Relaxed structures: Ba2CN2I2

One point defect at a time was put into Ba2CN2I2: I-on-C antisite; C-on-I antisite; Ba vacancy. The perfect cell has 28 atoms. Its lattice was held, and the atoms relaxed.

Ba2CN2I2 (C2/m), relaxed in PBEsol:
{"group": "C2/m", "cell": {"a": 10.737, "b": 4.748, "c": 7.914, "beta": 95.43}, "sites": [["Ba", "4i", 0.1744, 0.5, 0.8063], ["C", "2a", 0, 0, 0], ["I", "4i", 0.1335, 0.5, 0.3465], ["N", "4i", 0.109, 0, 0.9603]]}

A neutral I-on-C antisite in Ba2CN2I2 (C2/m), 28-atom cell, spin-polarized, relaxed in r2SCAN:
28
Lattice="-0.7301 4.8226 8.0897 -0.7301 -4.8226 8.0897 10.8235 0 -0.0099" pbc="T T T"
N 9.166 -0.005 0.528
Ba 3.461 0.052 1.55
I 6.592 -0.015 2.841
I 8.897 2.217 5.064
I 3.609 -0.079 5.238
I 8.874 -2.526 5.413
Ba 1.56 2.32 6.309
Ba 1.327 -2.27 6.578
Ba 6.765 -0.019 6.57
I 10.001 4.191 7.694
N 5.858 -2.405 7.769
N 0.483 0.161 7.76
N 5.898 2.335 7.801
C 4.669 -2.343 8.099
C -0.708 0.128 8.09
C 4.696 2.366 8.076
N 3.492 2.404 8.346
N 3.482 -2.287 8.427
N 8.928 0.087 8.41
Ba 8.033 -2.388 9.622
Ba 2.592 0.103 9.675
Ba 7.936 2.328 9.859
I 0.483 -2.385 10.812
I 5.795 -0.1 10.926
I 0.417 2.553 10.968
I 2.719 0.156 13.296
Ba 5.828 -0.048 14.659
N 0.176 0.189 15.85

A neutral I-on-C antisite in Ba2CN2I2 (C2/m), 28-atom cell, spin-polarized, relaxed in PBEsol:
28
Lattice="-0.7329 4.7482 7.8798 -0.7329 -4.7482 7.8798 10.7367 0 -0.0213" pbc="T T T"
N 9.065 -0.01 0.535
Ba 3.432 0.039 1.511
I 6.543 0.026 2.77
I 8.845 2.189 4.912
I 3.576 -0.098 5.083
I 8.803 -2.494 5.284
Ba 1.546 2.288 6.126
Ba 1.302 -2.24 6.399
Ba 6.702 -0.008 6.363
N 5.814 -2.36 7.544
I 9.898 4.102 7.48
N 0.485 0.168 7.553
N 5.863 2.296 7.593
C 4.622 -2.303 7.88
C -0.713 0.142 7.878
C 4.655 2.324 7.868
N 3.445 2.36 8.137
N 3.43 -2.253 8.214
N 8.828 0.107 8.181
Ba 7.966 -2.33 9.349
Ba 2.559 0.095 9.438
Ba 7.851 2.296 9.626
I 0.462 -2.367 10.511
I 5.73 -0.111 10.66
I 0.389 2.512 10.686
I 2.685 0.166 12.948
Ba 5.77 -0.047 14.264
N 0.179 0.155 15.405

A neutral C-on-I antisite in Ba2CN2I2 (C2/m), 28-atom cell, spin-polarized, relaxed in r2SCAN:
28
Lattice="-0.7301 4.8226 8.0897 -0.7301 -4.8226 8.0897 10.8235 0 -0.0099" pbc="T T T"
N 9.645 0 0.258
Ba 3.395 0 1.271
I 6.435 0 2.904
I 8.905 -2.271 5.29
I 8.905 2.271 5.29
C 3.345 0 6.17
Ba 1.392 -2.274 6.424
Ba 1.392 2.274 6.424
Ba 6.463 0 6.552
N 5.905 -2.485 7.763
N 0.394 0 7.788
N 5.905 2.485 7.763
C 4.709 -2.449 8.065
C 10.024 0 8.101
C 4.709 2.449 8.065
N 3.513 -2.408 8.365
N 8.835 0 8.429
N 3.513 2.408 8.365
Ba 2.646 0 9.547
Ba 8.077 -2.443 9.623
Ba 8.077 2.443 9.623
I 5.882 0 10.818
I 0.561 -2.521 10.908
I 0.561 2.521 10.908
I 2.801 0 13.418
Ba 6.091 0 14.513
N -0.273 0 15.732
C -1.452 0 16.088

A neutral C-on-I antisite in Ba2CN2I2 (C2/m), 28-atom cell, spin-polarized, relaxed in PBEsol:
28
Lattice="-0.7329 4.7482 7.8798 -0.7329 -4.7482 7.8798 10.7367 0 -0.0213" pbc="T T T"
N 9.564 0 0.236
Ba 3.362 0 1.279
I 6.398 0 2.825
I 8.834 -2.225 5.129
I 8.834 2.225 5.129
C 3.301 0 6.089
Ba 1.375 -2.248 6.249
Ba 1.375 2.248 6.249
Ba 6.412 0 6.38
N 5.867 -2.46 7.546
N 5.867 2.46 7.546
N 0.38 0 7.574
C 4.666 -2.425 7.852
C 9.916 0 7.868
C 4.666 2.425 7.852
N 3.466 -2.385 8.155
N 8.719 0 8.191
N 3.466 2.385 8.155
Ba 2.617 0 9.294
Ba 8 -2.41 9.378
Ba 8 2.41 9.378
I 5.82 0 10.519
I 0.528 -2.47 10.618
I 0.528 2.47 10.618
I 2.77 0 13.034
Ba 6.031 0 14.097
N -0.259 0 15.312
C -1.446 0 15.662

A neutral Ba vacancy in Ba2CN2I2 (C2/m), 28-atom cell, spin-polarized, relaxed in r2SCAN:
27
Lattice="-0.7301 4.8226 8.0897 -0.7301 -4.8226 8.0897 10.8235 0 -0.0099" pbc="T T T"
N 9.333 0 0.311
I 6.398 0 2.724
I 9.015 -2.394 5.233
I 9.015 2.394 5.233
I 3.417 0 5.544
Ba 6.879 0 6.379
Ba 1.232 -2.49 6.965
Ba 1.232 2.49 6.965
N 6.025 -2.39 7.737
N 6.025 2.39 7.737
C 4.855 -2.104 7.948
C 4.855 2.104 7.948
N 0.419 0 7.972
N 3.682 -1.785 8.143
N 3.682 1.785 8.143
C 10.034 0 8.199
N 8.819 0 8.436
Ba 8.102 -2.462 9.762
Ba 8.102 2.462 9.762
Ba 2.514 0 10
I 0.656 -2.764 10.607
I 0.656 2.764 10.607
I 5.857 0 10.914
I 2.661 0 13.567
Ba 6.002 0 14.519
N -0.69 0 15.531
C 9.019 0 16.005

A neutral Ba vacancy in Ba2CN2I2 (C2/m), 28-atom cell, spin-polarized, relaxed in PBEsol:
27
Lattice="-0.7329 4.7482 7.8798 -0.7329 -4.7482 7.8798 10.7367 0 -0.0213" pbc="T T T"
N 9.282 0 0.322
I 6.356 0 2.654
I 8.924 -2.361 5.127
I 8.924 2.361 5.127
I 3.317 0 5.213
Ba 6.745 0 6.212
Ba 1.258 -2.43 6.73
Ba 1.258 2.43 6.73
N 5.992 -2.339 7.543
N 5.992 2.339 7.543
C 4.801 -2.055 7.724
C 4.801 2.055 7.724
N 0.424 0 7.789
N 3.623 -1.732 7.874
N 3.623 1.732 7.874
C 9.943 0 7.995
N 8.725 0 8.226
Ba 7.995 -2.403 9.511
Ba 7.995 2.403 9.511
Ba 2.542 0 9.703
I 0.638 -2.726 10.369
I 0.638 2.726 10.369
I 5.806 0 10.677
I 2.624 0 13.172
Ba 5.889 0 14.195
N -0.641 0 15.153
C 8.967 0 15.606
